Relaxed crystal structures

TlBiSe2 (R-3m), relaxed in HSE06:
{"group": "R-3m", "cell": {"a": 4.274, "c": 22.946}, "sites": [["Tl", "3a", 0, 0, 0], ["Bi", "3b", 0, 0, 0.5], ["Se", "6c", 0, 0, 0.2377]]}

TlInSe2 (I4/mcm), relaxed in HSE06:
{"group": "I4/mcm", "cell": {"a": 8.209, "c": 6.913}, "sites": [["Tl", "4a", 0, 0, 0.25], ["In", "4b", 0, 0.5, 0.25], ["Se", "8h", 0.1693, 0.6693, 0]]}

TlAu3Se2 (P-3m1), relaxed in HSE06:
{"group": "P-3m1", "cell": {"a": 6.009, "c": 5.619}, "sites": [["Tl", "1a", 0, 0, 0], ["Au", "3f", 0.5, 0, 0.5], ["Se", "2d", "1/3", "2/3", 0.1876]]}

TlAg3Se2 (P-3m1), relaxed in HSE06:
{"group": "P-3m1", "cell": {"a": 5.892, "c": 6.09}, "sites": [["Tl", "1a", 0, 0, 0], ["Ag", "3f", 0.5, 0, 0.5], ["Se", "2d", "1/3", "2/3", 0.1972]]}

CsAg3Se2 (P-3m1), relaxed in HSE06:
{"group": "P-3m1", "cell": {"a": 6.069, "c": 6.794}, "sites": [["Cs", "1a", 0, 0, 0], ["Ag", "3f", 0.5, 0, 0.5], ["Se", "2d", "1/3", "2/3", 0.2372]]}

TlTaSe3 (P63mc), relaxed in HSE06:
{"group": "P6_3mc", "cell": {"a": 7.309, "c": 6.118}, "sites": [["Tl", "2b", "1/3", "2/3", 0.75], ["Ta", "2a", 0, 0, 0.0435], ["Se", "6c", 0.1651, 0.8349, 0.252]]}

TlPt2Se3 (P-3m1), relaxed in HSE06:
{"group": "P-3m1", "cell": {"a": 7.457, "c": 5.885}, "sites": [["Tl", "2d", "1/3", "2/3", 0.6416], ["Pt", "1a", 0, 0, 0], ["Pt", "3e", 0.5, 0, 0], ["Se", "6i", 0.1697, 0.8303, 0.2103]]}

TlAuSe2 (P4/mbm), relaxed in HSE06:
{"group": "P4/mbm", "cell": {"a": 7.882, "c": 3.661}, "sites": [["Tl", "2a", 0, 0, 0], ["Au", "2d", 0, 0.5, 0], ["Se", "4h", 0.1499, 0.6499, 0.5]]}
